Relaxed structures: P63/mmc Mo2GaC(0001) on Fm-3m TiC(100)

6 cells of Mo2GaC(0001) on 5 of TiC(100), with [11-20] along [011]; the film is strained by +0.4% and −3.4% in the plane and +2.0% along its normal. The learned potential PET-MAD placed the film on the substrate, for up to three pairs of terminations. DFT then relaxed up to 6 Å on each side of the interface, with the rest of the substrate held and the rest of the film rigid, and the same atoms of each slab alone.

The interface (42 C, 12 Ga, 24 Mo and 30 Ti atoms), relaxed in r2SCAN+rVV10:
108
Lattice="3.0589 0 0 0 15.2945 0 0 0 38.4" pbc="T T F"
C 3.058 0 7.101
C 3.058 3.059 7.101
C 3.058 6.118 7.101
C 3.058 9.177 7.101
C 3.058 12.236 7.101
Ti 1.528 1.53 7.202
Ti 1.528 4.589 7.202
Ti 1.528 7.648 7.202
Ti 1.528 10.707 7.202
Ti 1.528 13.766 7.202
Ti 3.058 0.002 9.291
C 1.528 1.529 9.275
Ti 3.058 3.061 9.291
C 1.528 4.588 9.275
Ti 3.058 6.12 9.291
C 1.528 7.647 9.275
Ti 3.058 9.178 9.291
C 1.528 10.706 9.275
Ti 3.058 12.237 9.291
C 1.528 13.764 9.275
C 3.059 -0.001 11.428
Ti 1.528 1.532 11.436
C 3.059 3.058 11.428
Ti 1.528 4.591 11.436
C 3.059 6.117 11.428
Ti 1.528 7.649 11.436
C 3.059 9.176 11.428
Ti 1.528 10.708 11.436
C 3.059 12.235 11.428
Ti 1.528 13.767 11.436
C 1.529 1.532 13.582
Ti 3.058 3.07 13.563
C 1.529 4.599 13.59
Ti 3.058 6.121 13.584
C 1.529 7.657 13.639
Ti 3.058 9.179 13.597
C 1.529 10.696 13.64
Ti 3.058 12.231 13.586
C 1.529 13.759 13.587
Ti 3.058 15.288 13.558
C 3.058 0.016 15.709
Ti 1.529 1.535 15.651
C 3.058 3.043 15.717
Ti 1.529 4.574 15.706
Ti 1.529 7.65 15.727
Ti 1.529 10.707 15.738
Ti 1.529 13.775 15.697
C 3.058 6.132 15.777
C 3.058 12.226 15.778
C 3.058 9.179 15.892
Ti 3.058 0.027 17.739
Ti 3.058 3.032 17.767
Ti 3.058 5.962 17.827
Ti 3.058 12.412 17.83
C 1.529 4.516 17.909
C 1.529 13.846 17.902
Ti 3.058 9.163 18.002
C 1.529 1.526 18.181
C 1.529 7.572 18.543
C 1.529 10.761 18.542
Mo 3.058 1.472 20.07
Mo 1.529 4.211 20.056
Mo 1.529 14.168 20.061
Mo 3.058 6.771 20.237
Mo 3.058 11.458 20.175
Mo 1.529 9.166 20.263
C 1.529 2.387 21.211
C 3.058 4.946 21.313
C 1.529 12.523 21.299
C 3.058 15.057 21.28
C 1.528 7.448 21.514
C 3.058 9.959 21.547
Mo 1.529 0.658 22.473
Mo 3.058 3.19 22.451
Mo 3.058 13.354 22.479
Mo 1.528 5.71 22.588
Mo 3.058 8.259 22.703
Mo 1.529 10.86 22.662
Ga 3.057 1.456 24.694
Ga 1.528 4.005 24.694
Ga 3.057 6.554 24.694
Ga 1.528 9.103 24.694
Ga 3.057 11.652 24.694
Ga 1.528 14.201 24.694
Mo 1.53 0.626 26.817
Mo 0 3.175 26.817
Mo 1.53 5.724 26.817
Mo 0 8.273 26.817
Mo 1.53 10.822 26.817
Mo 0 13.371 26.817
C 1.529 2.345 28.03
C 3.058 4.894 28.03
C 1.529 7.444 28.03
C 3.058 9.993 28.03
C 1.529 12.542 28.03
C 3.058 15.091 28.03
Mo 0.004 1.515 29.224
Mo 1.533 4.064 29.224
Mo 0.004 6.613 29.224
Mo 1.533 9.162 29.224
Mo 0.004 11.711 29.224
Mo 1.533 14.26 29.224
Ga 1.528 0.663 31.333
Ga 3.057 3.212 31.333
Ga 1.528 5.761 31.333
Ga 3.057 8.31 31.333
Ga 1.528 10.859 31.333
Ga 3.057 13.408 31.333

The strained slab of P63/mmc Mo2GaC(0001) alone (12 C, 12 Ga and 24 Mo atoms), relaxed in r2SCAN+rVV10:
48
Lattice="3.0589 0 0 0 15.2945 0 0 0 25.6" pbc="T T F"
Mo 3.054 1.503 7.282
Mo 1.525 4.053 7.282
Mo 3.054 6.603 7.282
Mo 1.525 9.151 7.282
Mo 3.054 11.7 7.282
Mo 1.526 14.249 7.282
C 1.525 2.351 8.411
C 3.055 4.9 8.41
C 1.526 7.449 8.411
C 3.055 9.998 8.411
C 1.526 12.547 8.411
C 3.055 15.096 8.411
Mo 1.525 0.659 9.63
Mo 3.055 3.208 9.63
Mo 1.525 5.756 9.63
Mo 3.055 8.306 9.63
Mo 1.525 10.855 9.63
Mo 3.055 13.403 9.63
Ga 3.054 1.466 11.737
Ga 1.525 4.015 11.737
Ga 3.054 6.564 11.737
Ga 1.525 9.113 11.737
Ga 3.054 11.662 11.737
Ga 1.525 14.211 11.737
Mo 1.527 0.636 13.859
Mo 3.056 3.185 13.859
Mo 1.527 5.734 13.859
Mo 3.056 8.283 13.859
Mo 1.527 10.832 13.859
Mo 3.056 13.382 13.859
C 1.526 2.355 15.073
C 3.055 4.904 15.073
C 1.526 7.454 15.073
C 3.055 10.003 15.073
C 1.526 12.552 15.073
C 3.055 15.101 15.073
Mo 0.001 1.525 16.267
Mo 1.53 4.074 16.267
Mo 0.001 6.623 16.267
Mo 1.53 9.172 16.267
Mo 0.001 11.721 16.267
Mo 1.53 14.271 16.267
Ga 1.525 0.673 18.375
Ga 3.054 3.222 18.375
Ga 1.525 5.771 18.375
Ga 3.054 8.32 18.375
Ga 1.525 10.869 18.375
Ga 3.054 13.418 18.375
